Relaxed crystal structures

Sm2Mg2Zn15 (R-3m), relaxed in r2SCAN:
{"group": "R-3m", "cell": {"a": 9.004, "c": 13.2}, "sites": [["Sm", "6c", 0, 0, 0.3416], ["Mg", "6c", 0, 0, 0.1035], ["Zn", "9d", 0.5, 0, 0.5], ["Zn", "18f", 0.2943, 0, 0], ["Zn", "18h", 0.1618, 0.8382, 0.4853]]}

Ce2Mg2Zn15 (R-3m), relaxed in r2SCAN:
{"group": "R-3m", "cell": {"a": 9.062, "c": 13.307}, "sites": [["Ce", "6c", 0, 0, 0.3415], ["Mg", "6c", 0, 0, 0.1034], ["Zn", "9d", 0.5, 0, 0.5], ["Zn", "18f", 0.2923, 0, 0], ["Zn", "18h", 0.1626, 0.8374, 0.4858]]}

Li2Sm2Zn15 (R-3m), relaxed in r2SCAN:
{"group": "R-3m", "cell": {"a": 8.983, "c": 12.865}, "sites": [["Li", "6c", 0, 0, 0.0983], ["Sm", "6c", 0, 0, 0.3399], ["Zn", "9d", 0.5, 0, 0.5], ["Zn", "18f", 0.2969, 0, 0], ["Zn", "18h", 0.1639, 0.8361, 0.4884]]}

Nd2Zn15Ge2 (R-3m), relaxed in PBEsol:
{"group": "R-3m", "cell": {"a": 9.112, "c": 12.684}, "sites": [["Nd", "6c", 0, 0, 0.3339], ["Zn", "9d", 0.5, 0, 0.5], ["Zn", "18f", 0.3116, 0, 0], ["Zn", "18h", 0.1601, 0.8399, 0.4908], ["Ge", "6c", 0, 0, 0.0995]]}

Ca2Zn15Al2 (R-3m), relaxed in r2SCAN:
{"group": "R-3m", "cell": {"a": 8.963, "c": 13.074}, "sites": [["Ca", "6c", 0, 0, 0.3393], ["Zn", "9d", 0.5, 0, 0.5], ["Zn", "18f", 0.2979, 0, 0], ["Zn", "18h", 0.1633, 0.8367, 0.4878], ["Al", "6c", 0, 0, 0.0995]]}

Li2Sr2Zn15 (R-3m), relaxed in r2SCAN:
{"group": "R-3m", "cell": {"a": 9.199, "c": 12.954}, "sites": [["Li", "6c", 0, 0, 0.0993], ["Sr", "6c", 0, 0, 0.3422], ["Zn", "9d", 0.5, 0, 0.5], ["Zn", "18f", 0.2922, 0, 0], ["Zn", "18h", 0.1661, 0.8339, 0.49]]}

Li2Y2Zn15 (R-3m), relaxed in r2SCAN:
{"group": "R-3m", "cell": {"a": 8.944, "c": 12.789}, "sites": [["Li", "6c", 0, 0, 0.0988], ["Y", "6c", 0, 0, 0.3404], ["Zn", "9d", 0.5, 0, 0.5], ["Zn", "18f", 0.2986, 0, 0], ["Zn", "18h", 0.1637, 0.8363, 0.4881]]}
